Relaxed structures from a DFT study of these cases:
- the reaction Mg* + TMEDA(g) → Mg(TMEDA)* (TMEDA = tetramethylethylenediamine) at a top Mg atom (originally bonded to 5 Cl) on MgCl2(10-14)
- the reaction Mg(TMEDA)* + 2 Cl* → Mg vacancy + MgCl2(TMEDA)(g) (TMEDA = tetramethylethylenediamine) at a top Mg atom (originally bonded to 5 Cl) on MgCl2(10-14)
- the reaction Mg* + 2 Cl* → Mg vacancy + MgCl2(g) at a top Mg atom (originally bonded to 5 Cl) on MgCl2(10-14)
- the reaction Mg* + 2 Cl* + TMEDA(g) → Mg vacancy + MgCl2(TMEDA)(g) (TMEDA = tetramethylethylenediamine) at a top Mg atom (originally bonded to 5 Cl) on MgCl2(10-14)
- the etch reaction MgCl2(s) + TMEDA(g) → MgCl2(TMEDA)(g) (TMEDA = tetramethylethylenediamine) of bulk MgCl2 (R-3m)
- a top Mg atom (originally bonded to 5 Cl) carrying 1 TMEDA (TMEDA = tetramethylethylenediamine) on MgCl2(10-14)

They can include metastable forms and reference structures, such as a clean host or a free molecule. Learned potentials proposed many of the starting structures, and made any amorphous part.

A slab (C6Cl48H16Mg24N2), relaxed in r2SCAN+rVV10 with the first 18 atoms held:
96
Lattice="13.0282 0 0 -5.1109 11.9838 0 0 0 27.5" pbc="T T F"
Cl 9.892 1.832 6.002
Cl 6.869 3.83 6.003
Cl 3.846 5.826 6.003
Cl 0.823 7.823 6.002
Cl -2.2 9.82 6
Cl 7.805 11.818 6
Cl 5.068 1.102 6.438
Cl 2.045 3.099 6.439
Cl -0.978 5.096 6.438
Cl 9.027 7.093 6.437
Cl 6.004 9.091 6.437
Cl 2.981 11.088 6.437
Mg 7.574 1.609 6.532
Mg 4.551 3.606 6.533
Mg 1.528 5.603 6.533
Mg -1.496 7.6 6.531
Mg 8.51 9.597 6.531
Mg 5.486 11.595 6.531
Mg 4.972 0.949 8.92
Mg 1.932 2.934 8.914
Mg -1.102 4.925 8.927
Mg 8.91 6.911 8.921
Mg 5.894 8.917 8.915
Mg 2.879 10.937 8.919
Cl 2.521 0.512 8.954
Cl 7.441 1.403 8.963
Cl -0.526 2.506 8.974
Cl 4.411 3.393 8.959
Cl 9.477 4.486 9.001
Cl 1.376 5.383 8.955
Cl 6.46 6.486 8.966
Cl -1.646 7.376 8.955
Cl 3.436 8.51 8.953
Cl 8.364 9.369 8.953
Cl 0.424 10.506 8.963
Cl 5.347 11.38 8.959
Cl 4.9 0.842 11.436
Cl 1.877 2.837 11.421
Cl -1.148 4.847 11.441
Cl 3.898 5.97 11.399
Cl 8.848 6.837 11.429
Cl 0.896 7.956 11.444
Cl 5.829 8.816 11.421
Cl -2.105 9.937 11.438
Cl 2.81 10.831 11.433
Cl 7.92 11.938 11.391
Mg 2.461 0.421 11.458
Mg -0.595 2.418 11.485
Mg 9.394 4.385 11.528
Mg 6.401 6.364 11.479
Mg 3.381 8.422 11.459
Mg 0.367 10.415 11.47
Cl 6.95 3.962 11.642
Cl 10.013 1.993 11.659
Mg 3.752 5.75 13.792
Mg -2.254 9.722 13.849
Mg 7.757 11.688 13.779
Mg 0.76 7.748 13.857
Cl 2.353 0.218 13.957
Cl -0.504 2.223 13.972
Cl 9.36 4.415 14.011
Cl 6.215 6.343 13.953
Cl 3.245 8.251 13.957
Cl 0.246 10.239 13.973
Cl 7.59 1.523 14.331
Mg 9.982 1.928 14.271
Cl 4.434 3.54 14.325
Mg 6.864 3.826 14.278
Cl 5.449 11.517 14.267
Cl 8.463 9.492 14.433
Cl 1.453 5.538 14.462
Cl -1.544 7.522 14.484
H 10.917 4.413 16.236
H -0.808 3.258 16.441
N 10.305 2.389 16.504
H 11.871 0.979 16.578
N 6.973 3.988 16.577
H 8.952 4.646 16.592
H 5.42 5.412 16.573
H 7.051 6.103 16.6
H 6.366 1.966 16.811
C 11.22 3.52 16.777
H 8.352 1.778 16.887
H 5.081 3.156 16.938
H 10.275 0.323 16.964
C 6.423 5.299 16.979
C 10.931 1.183 17.086
C 9.018 2.563 17.238
C 6.118 2.952 17.195
C 8.347 3.939 17.155
H 11.249 3.731 17.854
H 6.371 5.366 18.074
H 11.133 1.341 18.153
H 8.273 4.331 18.178
H 9.227 2.362 18.297
H 6.23 2.969 18.288

A slab (C6Cl48H16Mg24N2), relaxed in r2SCAN+rVV10 with the first 18 atoms held:
96
Lattice="13.0282 0 0 -5.1109 11.9838 0 0 0 27.5" pbc="T T F"
Cl 9.892 1.832 6.002
Cl 6.869 3.83 6.003
Cl 3.846 5.826 6.003
Cl 0.823 7.823 6.002
Cl -2.2 9.82 6
Cl 7.805 11.818 6
Cl 5.068 1.102 6.438
Cl 2.045 3.099 6.439
Cl -0.978 5.096 6.438
Cl 9.027 7.093 6.437
Cl 6.004 9.091 6.437
Cl 2.981 11.088 6.437
Mg 7.574 1.609 6.532
Mg 4.551 3.606 6.533
Mg 1.528 5.603 6.533
Mg -1.496 7.6 6.531
Mg 8.51 9.597 6.531
Mg 5.486 11.595 6.531
Mg 4.971 0.952 8.92
Mg 1.929 2.938 8.924
Mg -1.096 4.916 8.924
Mg 8.917 6.913 8.92
Mg 5.89 8.918 8.906
Mg 2.875 10.933 8.917
Cl 2.521 0.518 8.96
Cl 7.438 1.402 8.964
Cl -0.52 2.501 8.984
Cl 4.409 3.396 8.964
Cl 9.476 4.484 8.984
Cl 1.38 5.384 8.957
Cl 6.461 6.486 8.96
Cl -1.641 7.372 8.955
Cl 3.43 8.503 8.959
Cl 8.364 9.37 8.953
Cl 0.419 10.507 8.966
Cl 5.342 11.378 8.956
Cl 4.902 0.848 11.437
Cl 1.863 2.84 11.448
Cl -1.144 4.834 11.431
Cl 8.866 6.832 11.423
Cl 0.894 7.958 11.449
Cl 5.825 8.827 11.401
Cl 2.803 10.828 11.432
Cl 7.933 11.943 11.395
Mg 2.466 0.431 11.461
Mg -0.613 2.409 11.519
Mg 9.4 4.358 11.495
Cl 3.903 5.962 11.457
Mg 6.408 6.389 11.46
Mg 3.379 8.416 11.468
Cl -2.108 9.941 11.458
Mg 0.363 10.419 11.472
Cl 9.997 1.958 11.603
Cl 6.953 4.01 11.691
Mg 7.766 11.696 13.78
Mg 3.789 5.788 13.871
Cl 6.245 6.47 13.926
Mg 0.755 7.739 13.856
Mg -2.237 9.754 13.874
Cl 2.358 0.247 13.956
Cl 9.515 4.329 13.961
Cl 3.234 8.275 13.982
Cl 0.255 10.246 13.978
Cl 5.428 11.396 14.042
Cl -0.616 2.173 14.05
Cl 7.441 1.647 14.244
Mg 9.847 1.75 14.231
Mg 7.017 4.052 14.364
Cl 1.462 5.528 14.42
Cl -1.55 7.54 14.496
Cl 8.488 9.528 14.516
Cl 4.602 3.723 14.708
H 8.777 6.332 15.847
H 7.125 6.732 16.336
H 9.664 4.229 16.412
H 3.425 11.946 16.449
N 9.764 1.671 16.588
N 7.642 4.691 16.555
C 7.994 6.129 16.578
H 5.149 11.599 16.615
H 7.75 2.151 16.704
H 11.824 1.351 16.849
C 9.458 0.268 16.943
H 11.344 3.041 16.948
C 8.838 3.981 17.074
H 5.66 5.073 17.138
C 11.051 2.027 17.212
C 8.669 2.473 17.192
H 6.211 3.442 17.496
C 6.512 4.488 17.479
H 8.355 6.407 17.576
H 9.334 0.178 18.031
H 9.079 4.408 18.058
H 10.99 1.938 18.306
H 8.595 2.191 18.252
H 6.785 4.805 18.495

A slab (C6Cl48H16Mg24N2), relaxed in r2SCAN+rVV10 with the first 18 atoms held:
96
Lattice="13.0282 0 0 -5.1109 11.9838 0 0 0 27.5" pbc="T T F"
Cl 9.892 1.832 6.002
Cl 6.869 3.83 6.003
Cl 3.846 5.826 6.003
Cl 0.823 7.823 6.002
Cl -2.2 9.82 6
Cl 7.805 11.818 6
Cl 5.068 1.102 6.438
Cl 2.045 3.099 6.439
Cl -0.978 5.096 6.438
Cl 9.027 7.093 6.437
Cl 6.004 9.091 6.437
Cl 2.981 11.088 6.437
Mg 7.574 1.609 6.532
Mg 4.551 3.606 6.533
Mg 1.528 5.603 6.533
Mg -1.496 7.6 6.531
Mg 8.51 9.597 6.531
Mg 5.486 11.595 6.531
Mg 4.962 0.941 8.914
Mg 1.921 2.94 8.926
Cl 9.484 4.504 8.93
Mg -1.088 4.922 8.921
Mg 8.913 6.912 8.916
Mg 5.892 8.917 8.915
Mg 2.875 10.929 8.921
Cl 2.516 0.515 8.97
Cl 7.425 1.39 8.959
Cl -0.507 2.515 8.952
Cl 4.399 3.389 8.964
Cl 1.389 5.394 8.957
Cl 6.451 6.49 8.973
Cl -1.64 7.381 8.957
Cl 3.436 8.498 8.982
Cl 8.362 9.365 8.959
Cl 0.414 10.496 8.97
Cl 5.342 11.363 8.957
Cl 4.891 0.837 11.446
Cl 10.004 1.971 11.419
Mg 9.427 4.293 11.432
Cl -1.14 4.846 11.434
Cl 8.847 6.78 11.421
Cl 5.838 8.81 11.444
Cl 2.791 10.825 11.438
Cl 7.909 11.948 11.382
Mg 2.441 0.435 11.473
Mg -0.677 2.401 11.498
Cl 1.826 2.836 11.456
Cl 6.905 3.92 11.495
Cl 3.918 5.96 11.475
Mg 6.41 6.38 11.486
Cl 0.904 7.943 11.475
Mg 3.387 8.422 11.489
Cl -2.121 9.938 11.454
Mg 0.352 10.401 11.472
Mg 7.653 11.702 13.746
Mg 6.871 3.763 13.926
Cl 9.319 4.28 13.875
Mg 3.795 5.735 13.879
Mg 0.764 7.766 13.883
Mg -2.293 9.763 13.862
Cl 2.315 0.229 13.96
Cl 6.29 6.26 14.008
Cl 3.273 8.253 13.998
Cl 0.246 10.253 13.982
Cl 5.296 11.585 13.985
Cl -0.608 2.173 14.115
Cl 4.512 3.521 14.416
Cl 1.473 5.558 14.507
Cl -1.561 7.563 14.484
Cl 8.4 9.537 14.457
Cl 7.59 1.805 15.129
Mg 10.047 1.841 15.102
H -1.701 4.97 15.571
H -0.505 3.869 16.263
H 9.095 4.928 16.339
H 4.138 10.787 16.255
H 6.43 11.009 16.367
C -1.433 4.402 16.458
N 10.518 3.445 16.784
H 12.334 0.526 16.872
N 10.21 0.514 17.01
C 9.315 4.227 17.139
C 4.048 11.466 17.1
C 6.406 11.82 17.09
H 3.069 11.939 17.066
H 8.454 3.577 17.278
H -1.28 5.1 17.293
H 11.974 2.361 17.818
C 10.934 2.66 17.962
H 4.15 10.901 18.037
C 10.06 1.442 18.144
H 9.498 4.795 18.061
H 6.562 11.4 18.093
H 9.009 1.733 18.195
H 10.904 3.285 18.866
H 10.306 0.937 19.09

A slab (C6Cl48H16Mg24N2), relaxed in r2SCAN+rVV10 with the first 18 atoms held:
96
Lattice="13.0282 0 0 -5.1109 11.9838 0 0 0 27.5" pbc="T T F"
Cl 9.892 1.832 6.002
Cl 6.869 3.83 6.003
Cl 3.846 5.826 6.003
Cl 0.823 7.823 6.002
Cl -2.2 9.82 6
Cl 7.805 11.818 6
Cl 5.068 1.102 6.438
Cl 2.045 3.099 6.439
Cl -0.978 5.096 6.438
Cl 9.027 7.093 6.437
Cl 6.004 9.091 6.437
Cl 2.981 11.088 6.437
Mg 7.574 1.609 6.532
Mg 4.551 3.606 6.533
Mg 1.528 5.603 6.533
Mg -1.496 7.6 6.531
Mg 8.51 9.597 6.531
Mg 5.486 11.595 6.531
Mg 4.965 0.941 8.916
Mg 1.923 2.926 8.919
Mg -1.094 4.923 8.925
Mg 8.917 6.912 8.92
Mg 5.898 8.934 8.915
Mg 2.879 10.933 8.922
Cl 2.515 0.505 8.962
Cl 7.436 1.395 8.961
Cl -0.531 2.502 8.974
Cl 4.401 3.387 8.958
Cl 9.489 4.489 8.983
Cl 1.38 5.38 8.957
Cl 6.458 6.51 8.96
Cl -1.641 7.378 8.956
Cl 3.443 8.507 8.967
Cl 8.369 9.373 8.956
Cl 0.425 10.5 8.968
Cl 5.346 11.384 8.96
Cl 4.899 0.84 11.437
Cl 1.86 2.829 11.426
Cl 6.933 3.977 11.417
Cl -1.145 4.843 11.441
Cl 3.918 5.961 11.443
Cl 8.854 6.819 11.429
Cl 0.906 7.946 11.447
Cl 5.83 8.835 11.435
Cl -2.101 9.938 11.445
Cl 2.809 10.826 11.44
Cl 7.91 11.927 11.422
Mg 2.45 0.42 11.471
Mg -0.634 2.397 11.493
Mg 9.432 4.355 11.512
Mg 6.406 6.418 11.467
Mg 3.381 8.415 11.473
Mg 0.367 10.407 11.473
Cl 9.991 1.973 11.661
Mg 6.803 3.773 13.819
Mg 7.771 11.716 13.823
Mg 3.78 5.734 13.856
Mg 0.762 7.721 13.857
Mg -2.253 9.715 13.858
Cl 2.363 0.227 13.967
Cl -0.554 2.247 13.965
Cl 9.255 4.369 13.992
Cl 6.261 6.27 13.961
Cl 3.258 8.237 13.973
Cl 0.255 10.223 13.973
Cl 7.526 1.585 14.319
Cl 4.494 3.53 14.434
Cl 1.466 5.513 14.448
Cl 8.469 9.498 14.426
Cl 5.489 11.499 14.4
Mg 9.928 1.846 14.507
Cl -1.543 7.504 14.454
H -1.441 4.014 15.966
H 1.409 11.568 16.29
H 3.21 9.982 16.386
H -0.525 1.911 16.556
H 9.979 4.423 16.58
N 10.457 2.362 16.675
C 10.85 3.792 16.736
H 11.476 0.519 16.934
C 6.971 0.106 17.133
H 6.692 1.156 17.052
C 11.632 1.58 17.116
H 4.745 10.418 17.124
N 3.305 11.939 17.092
H 8.451 2.651 17.23
C 3.665 10.537 17.207
C 9.345 2.194 17.663
H 11.28 4.016 17.72
C 9.049 0.772 18.11
H 1.44 11.686 18.073
H 11.823 1.748 18.183
H 3.328 10.09 18.161
H 9.972 0.288 18.433
H 9.611 2.773 18.559
H 8.42 0.844 19.017

A molecule (C6Cl2H16MgN2), relaxed in r2SCAN+rVV10:
27
C6Cl2H16MgN2
Mg 0.061 -0.179 -1.681
Cl -1.597 -1.499 -2.443
Cl 1.774 0.961 -2.593
N 0.89 -1.182 0.086
C 2.336 -1.433 -0.031
C 0.201 -2.454 0.365
C 0.637 -0.204 1.166
C -0.74 0.426 1.039
N -0.884 1.167 -0.232
C -2.312 1.394 -0.516
C -0.195 2.467 -0.16
H 2.51 -2.16 -0.824
H 2.846 -0.509 -0.3
H 2.742 -1.829 0.908
H 0.577 -2.897 1.296
H -0.873 -2.301 0.437
H 0.372 -3.142 -0.461
H 0.739 -0.682 2.15
H 1.409 0.565 1.099
H -1.509 -0.349 1.055
H -0.926 1.089 1.895
H -2.407 1.944 -1.451
H -2.782 1.976 0.287
H -2.817 0.437 -0.63
H 0.868 2.328 0.022
H -0.63 3.089 0.633
H -0.291 2.976 -1.117
